Relaxed surfaces of Cd4SeS3 (Pmn21)

Miller indices refer to the conventional cell with roughly a = 8.5 Å, b = 7.3 Å, c = 6.9 Å. A slab's termination, or an adsorbate's site, needn't be the most stable one. Unless it was free, the lattice is the bulk crystal's, which may come from another functional.

A (010) slab (16 Cd, 12 S and 4 Se atoms), relaxed in r2SCAN+rVV10:
32
Lattice="6.8124 0 0 0 8.371 0 0 0 26.5174" pbc="T T F"
Se 6.168 4.186 6.896
S 6.117 0 7.081
Cd 3.812 4.186 7.795
Cd 3.838 0 7.881
Cd 0.016 2.072 8.297
Cd 0.016 6.299 8.297
S 2.606 2.097 8.489
S 2.606 6.274 8.489
S 5.989 2.096 10.747
S 5.989 6.275 10.747
Cd 3.451 2.144 10.911
Cd 3.451 6.227 10.911
Cd 0.026 4.186 11.897
Cd 6.715 0 11.979
Se 2.552 0 12.126
S 2.562 4.186 12.098
S 5.969 0 14.419
Se 5.958 4.186 14.391
Cd 3.308 4.186 14.538
Cd 3.433 0 14.621
Cd 0.044 2.041 15.607
Cd 0.044 6.33 15.607
S 2.583 2.09 15.77
S 2.583 6.281 15.77
S 6.013 2.088 18.029
S 6.013 6.283 18.029
Cd 3.423 2.113 18.221
Cd 3.423 6.258 18.221
Cd 0.432 4.186 18.636
Cd 0.406 0 18.723
S 2.711 4.186 19.437
Se 2.762 0 19.621

A (010) slab (16 Cd, 12 S and 4 Se atoms), relaxed in r2SCAN+rVV10:
32
Lattice="6.8124 0 0 0 8.371 0 0 0 26.5255" pbc="T T F"
S 6.139 2.084 6.998
S 6.139 6.287 6.998
Cd 3.873 2.152 7.816
Cd 3.873 6.219 7.816
Cd 0.039 4.186 8.167
Cd 6.715 0 8.282
Se 2.583 0 8.492
S 2.6 4.186 8.486
Se 5.984 4.186 10.727
S 5.987 0 10.776
Cd 3.34 4.186 10.947
Cd 3.454 0 11.009
Cd 0.022 2.045 11.998
Cd 0.022 6.326 11.998
S 2.566 2.091 12.132
S 2.566 6.28 12.132
S 5.972 2.095 14.394
S 5.972 6.276 14.394
Cd 3.428 2.14 14.527
Cd 3.428 6.231 14.527
Cd 0.047 4.186 15.517
Cd 6.747 0 15.579
S 2.58 4.186 15.75
Se 2.578 0 15.798
S 6.006 0 18.039
Se 5.989 4.186 18.034
Cd 3.309 4.186 18.244
Cd 3.445 0 18.358
Cd 0.467 2.034 18.71
Cd 0.467 6.337 18.71
S 2.733 2.102 19.527
S 2.733 6.269 19.527

A (100) slab (16 Cd, 12 S and 4 Se atoms), relaxed in r2SCAN+rVV10 with the first 16 atoms held:
32
Lattice="6.8124 0 0 0 7.2504 0 0 0 29.0805" pbc="T T F"
S 6.051 1.236 11.376
Cd 3.514 1.293 11.376
Se 2.643 6.055 11.376
Cd 6.809 6.069 11.376
Cd 0.114 2.448 13.417
S 2.651 2.423 13.476
Cd 3.52 4.803 13.519
S 6.057 4.828 13.46
Cd 3.403 1.182 15.561
Se 6.049 1.196 15.561
Cd 0.107 5.958 15.561
S 2.645 6.014 15.561
S 2.651 2.423 17.646
Cd 3.52 4.803 17.603
Cd 0.114 2.448 17.705
S 6.057 4.828 17.662
Se 6.117 1.368 6.972
S 2.686 5.916 7.06
Cd 3.72 0.804 7.677
Cd 0.361 6.392 7.686
Cd 3.473 4.804 9.164
Cd 0.059 2.422 9.252
S 2.63 2.407 9.282
S 6.036 4.839 9.297
Cd 3.493 1.29 19.786
S 6.056 1.272 19.776
Se 2.634 6.04 19.751
Cd 6.775 6.078 19.788
Cd 0.408 2.848 21.363
Cd 3.812 4.41 21.425
S 2.713 2.291 21.959
S 6.131 4.964 21.951

A (110) slab (16 Cd, 12 S and 4 Se atoms), relaxed in r2SCAN+rVV10:
32
Lattice="6.8124 0 0 0 11.0744 0 0 0 24.4084" pbc="T T F"
Se 2.669 10.424 6.922
S 6.055 7.792 7.571
Cd 0.309 9.993 7.798
Cd 3.724 8.391 8.052
S 2.663 3.248 8.333
Cd 3.387 0.918 8.914
S 5.975 0.77 9.088
Cd 0.382 2.942 9.082
Cd 0.035 7.038 9.823
S 2.592 7.106 9.886
Cd 3.435 4.704 10.199
S 5.986 4.702 10.369
S 2.568 0.002 11.207
Cd 0.01 0.023 11.401
Cd 3.32 8.684 11.725
Se 5.982 8.635 11.785
Se 2.576 4.023 12.624
Cd 6.727 3.973 12.683
Cd 3.416 1.56 13.008
S 5.974 1.581 13.202
S 2.58 7.956 14.039
Cd 0.029 7.953 14.21
S 5.998 5.551 14.522
Cd 3.441 5.62 14.585
S 2.569 0.813 15.321
Cd 3.788 9.716 15.326
Cd 6.793 0.665 15.494
S 6.069 9.409 16.075
Cd 0.318 4.266 16.356
Cd 3.715 2.665 16.61
S 2.649 4.866 16.838
Se 6.075 2.233 17.487

A (120) slab (32 Cd, 24 S and 8 Se atoms), relaxed in r2SCAN+rVV10:
64
Lattice="6.8124 0 0 0 18.2445 0 0 0 27.0807" pbc="T T F"
S 6.077 15.759 7.074
S 2.663 0.099 7.352
Cd 3.772 16.188 7.754
S 6.057 4.738 7.854
Cd 0.353 17.774 7.927
Se 2.663 7.424 8.067
Cd 3.733 5.141 8.54
Se 6.107 11.832 8.493
Cd 0.277 6.781 8.76
Cd 6.802 14.298 9
S 2.585 14.427 9.129
Cd 3.745 12.221 9.324
Cd 3.457 1.047 9.53
S 6.01 0.933 9.665
Cd 0.046 3.326 9.76
S 2.599 3.398 9.949
Cd 3.453 8.208 10.439
S 6.013 8.176 10.553
Cd 0.041 10.597 10.656
S 2.599 10.588 10.819
S 5.993 15.328 11.244
Cd 3.441 15.363 11.363
Cd 6.735 17.734 11.641
Se 2.58 17.832 11.602
Se 5.993 4.333 12.083
Cd 3.342 4.295 12.222
S 2.595 6.732 12.365
Cd 0.05 6.8 12.516
S 5.994 11.506 12.895
Cd 3.451 11.542 13.021
Cd 0.023 13.888 13.157
S 2.571 13.92 13.242
S 5.977 0.484 13.838
Cd 3.429 0.516 13.924
Cd 0.045 2.862 14.06
S 2.588 2.897 14.186
Cd 3.456 7.604 14.564
S 6.001 7.672 14.715
Cd 6.748 10.109 14.859
Se 2.587 10.071 14.998
Cd 3.329 14.914 15.44
Se 5.987 14.816 15.479
Cd 0.035 17.285 15.718
S 2.587 17.321 15.837
S 6.005 3.816 16.261
Cd 3.447 3.807 16.425
S 2.607 6.227 16.528
Cd 0.047 6.196 16.642
S 6.005 11.005 17.132
Cd 3.452 11.078 17.321
S 2.604 13.471 17.416
Cd 0.051 13.357 17.55
Cd 0.338 2.183 17.756
S 5.991 18.222 17.952
Cd 3.396 0.105 18.08
Cd 3.683 7.623 18.321
Cd 0.326 9.263 18.541
Se 2.7 2.572 18.588
Se 6.069 6.98 19.014
S 2.65 9.666 19.226
Cd 3.759 14.874 19.153
Cd 0.366 16.46 19.327
S 6.07 14.305 19.729
S 2.671 16.89 20.007

A (100) slab (32 Cd, 24 S and 8 Se atoms), relaxed in r2SCAN+rVV10:
64
Lattice="6.8124 0 0 0 14.5008 0 0 0 31.2245" pbc="T T F"
S 2.698 9.525 7.173
S 6.121 12.18 7.168
Cd 3.821 11.615 7.732
Cd 0.413 10.094 7.804
Se 2.709 5.82 9.047
S 6.09 1.382 9.124
Cd 3.42 8.324 9.273
Se 2.583 13.3 9.333
Cd 6.705 13.463 9.258
S 6.01 8.5 9.356
Cd 0.352 6.34 9.837
Cd 3.809 1.028 9.868
Cd 0.081 2.408 11.244
Cd 3.473 4.876 11.344
S 2.589 9.611 11.374
Cd 0.035 9.746 11.439
S 5.989 12.123 11.369
S 2.614 2.452 11.508
S 6.028 4.82 11.456
Cd 3.44 11.999 11.495
Se 5.998 1.229 13.468
S 2.598 5.996 13.467
Cd 3.336 8.423 13.489
Cd 0.036 13.235 13.478
S 2.582 13.262 13.519
Cd 3.349 1.185 13.594
Cd 0.058 5.935 13.578
Se 5.989 8.434 13.55
Cd 3.454 4.802 15.525
Cd 0.042 2.433 15.646
S 2.584 9.681 15.564
Cd 3.448 12.067 15.579
S 5.99 12.078 15.569
S 2.583 2.422 15.655
S 5.991 4.82 15.66
Cd 0.048 9.699 15.7
Cd 3.464 8.566 17.646
Cd 6.756 13.316 17.631
S 5.988 1.239 17.705
Cd 3.442 1.266 17.746
Se 2.583 6.066 17.674
Cd 6.742 6.078 17.736
S 6.004 8.505 17.757
Se 2.592 13.272 17.756
Cd 0.034 2.502 19.73
S 6.02 12.049 19.716
Cd 3.441 4.755 19.786
S 2.622 9.68 19.768
S 2.583 2.378 19.856
S 5.996 4.89 19.85
Cd 0.066 9.625 19.881
Cd 3.487 12.093 19.981
Cd 3.758 8.161 21.387
Cd 0.403 13.473 21.356
Se 5.99 1.201 21.892
S 2.604 6 21.868
Cd 3.298 1.038 21.966
Cd 0.014 6.177 21.951
S 2.684 13.119 22.1
Se 6.115 8.681 22.177
Cd 3.819 4.407 23.421
Cd 0.415 2.886 23.493
S 2.714 2.32 24.056
S 6.104 4.975 24.052
